Relaxed structures from a DFT study of atomic O adsorbed on bare amorphous Al2O3

They can include metastable forms and reference structures, such as a clean host or a free molecule. Learned potentials proposed many of the starting structures, and made any amorphous part.

A slab (Al36H6O58), relaxed in r2SCAN+rVV10 with the first 52 atoms held:
100
Lattice="10.3634 0 0 -0.0736 10.699 0 0 0 27" pbc="T T F"
H 0.559 4.656 5
H 9.607 0.713 5.199
H 5.632 10.403 5.731
O 0.467 5.129 5.829
O 9.748 10.666 5.761
H 9.216 6.821 6.071
O 5.081 10.394 6.52
H 5.85 3.325 6.611
H 1.074 0.032 6.696
O 8.667 6.339 6.703
O 9.895 2.857 6.856
O 7.309 9.059 6.923
O 7.394 1.112 7.008
O 5.21 2.731 7.013
O 2.407 3.369 7.13
Al 9.449 4.684 7.081
Al 1.776 5.05 7.104
O 2.843 6.349 7.106
Al 8.641 10.293 7.097
O 1.708 0.529 7.281
Al 1.059 2.227 7.485
Al 5.694 1.061 7.626
O 7.882 4.029 7.639
O 9.609 8.793 7.656
Al 8.473 2.212 7.85
Al 5.698 9.097 7.78
Al 8.071 7.673 7.858
O 3.776 9.044 8.201
Al 3.864 3.176 8.336
O 0.419 4.942 8.326
O 9.387 0.712 8.424
Al 3.141 7.388 8.432
O 4.031 1.361 8.509
O 6.329 7.542 8.528
Al 2.936 10.63 8.5
O 5.972 10.427 8.972
Al 6.879 4.149 9.114
O 0.801 2.328 9.245
O 5.134 4.168 9.174
Al 10.305 8.272 9.16
O 1.593 7.613 9.329
O 9.011 7.104 9.36
O 7.605 2.534 9.503
O 2.728 4.054 9.619
Al 0.226 0.58 9.739
O 4.096 6.629 9.674
Al 0.954 4.024 9.782
O 1.936 10.629 9.955
O 7.274 5.504 10.122
Al 5.875 6.843 10.183
O 9.971 9.604 10.252
Al 4.009 4.947 10.604
Al 5.887 10.111 10.676
Al 8.95 6.039 10.778
Al 8.099 1.827 10.995
O 10.146 4.622 11.002
Al 1.832 7.176 11.052
O 6.286 8.393 11.145
O 9.78 1.368 11.179
O 7.257 0.362 11.473
O 0.105 7.341 11.496
O 4.4 10.541 11.542
O 2.457 5.629 11.622
O 5.208 5.947 11.646
O 4.567 3.473 11.692
Al 2.524 10.355 11.702
O 2.542 8.511 11.938
Al 10.09 9.018 11.924
O 2.333 1.485 12.229
O 7.581 2.795 12.416
Al 0.581 1.367 12.539
O 8.529 5.846 12.508
O 0.763 10.305 12.556
Al 3.487 2.628 12.828
Al 5.914 3.247 12.833
Al 6.898 8.337 12.817
O 8.541 9.037 12.784
Al 9.902 4.654 12.89
Al 7.801 10.618 13.132
O 0.01 2.896 13.186
Al 4.853 0.044 13.321
Al 2.389 5.389 13.391
Al 5.108 6.053 13.364
O 4.997 1.804 13.51
O 6.279 9.858 13.59
O 0.711 5.599 13.82
Al 2.699 8.374 13.761
Al 8.744 2.635 13.87
O 2.976 3.879 13.852
O 6.072 4.638 13.905
O 3.533 6.708 13.898
O 6.46 7.061 13.852
O 3.416 9.933 13.93
O 8.725 0.965 14.139
Al 7.665 5.657 14.091
O 8.697 4.247 14.413
O 1.206 8.144 14.562
Al 0.135 6.894 14.895
O 8.703 6.867 15.06
O 9.549 6.384 16.266

A slab (Al36H6O58), relaxed in r2SCAN+rVV10 with the first 52 atoms held:
100
Lattice="10.3634 0 0 -0.0736 10.699 0 0 0 27" pbc="T T F"
H 0.559 4.656 5
H 9.607 0.713 5.199
H 5.632 10.403 5.731
O 0.467 5.129 5.829
O 9.748 10.666 5.761
H 9.216 6.821 6.071
O 5.081 10.394 6.52
H 5.85 3.325 6.611
H 1.074 0.032 6.696
O 8.667 6.339 6.703
O 9.895 2.857 6.856
O 7.309 9.059 6.923
O 7.394 1.112 7.008
O 5.21 2.731 7.013
O 2.407 3.369 7.13
Al 9.449 4.684 7.081
Al 1.776 5.05 7.104
O 2.843 6.349 7.106
Al 8.641 10.293 7.097
O 1.708 0.529 7.281
Al 1.059 2.227 7.485
Al 5.694 1.061 7.626
O 7.882 4.029 7.639
O 9.609 8.793 7.656
Al 8.473 2.212 7.85
Al 5.698 9.097 7.78
Al 8.071 7.673 7.858
O 3.776 9.044 8.201
Al 3.864 3.176 8.336
O 0.419 4.942 8.326
O 9.387 0.712 8.424
Al 3.141 7.388 8.432
O 4.031 1.361 8.509
O 6.329 7.542 8.528
Al 2.936 10.63 8.5
O 5.972 10.427 8.972
Al 6.879 4.149 9.114
O 0.801 2.328 9.245
O 5.134 4.168 9.174
Al 10.305 8.272 9.16
O 1.593 7.613 9.329
O 9.011 7.104 9.36
O 7.605 2.534 9.503
O 2.728 4.054 9.619
Al 0.226 0.58 9.739
O 4.096 6.629 9.674
Al 0.954 4.024 9.782
O 1.936 10.629 9.955
O 7.274 5.504 10.122
Al 5.875 6.843 10.183
O 9.971 9.604 10.252
Al 4.009 4.947 10.604
Al 5.843 10.145 10.684
Al 8.905 6.032 10.788
O 10.142 4.645 10.918
Al 8.091 1.859 11.003
Al 1.836 7.172 11.057
O 6.25 8.424 11.146
O 9.783 1.398 11.173
O 7.273 0.354 11.421
O 0.076 7.292 11.529
O 2.432 5.615 11.639
O 5.195 5.995 11.627
O 4.362 10.555 11.6
Al 2.458 10.401 11.709
O 4.58 3.503 11.823
Al 10.097 8.995 11.905
O 2.506 8.52 11.953
O 2.202 1.49 12.333
O 7.552 2.795 12.406
O 8.543 5.602 12.588
O 0.752 10.259 12.552
Al 0.383 1.31 12.705
Al 10.046 4.638 12.694
O 8.539 8.98 12.745
Al 6.857 8.398 12.817
Al 3.439 2.616 12.857
Al 7.881 10.611 13.026
Al 5.931 3.199 13.145
O 10.228 3.006 13.268
Al 5.085 6.145 13.329
Al 4.831 0.027 13.394
Al 2.403 5.361 13.423
O 4.89 1.767 13.61
O 6.347 9.953 13.597
O 9.124 0.892 13.792
O 0.697 5.564 13.79
O 6.451 7.129 13.843
Al 2.641 8.363 13.778
Al 8.61 2.574 13.916
O 2.855 3.822 13.908
O 5.967 4.774 13.931
O 3.49 6.714 13.902
O 3.476 9.829 14.053
Al 7.588 5.664 14.192
O 1.101 8.127 14.53
Al 10.308 6.918 14.612
O 7.136 2.806 14.909
O 8.152 3.984 14.938
O 8.764 6.571 15.13
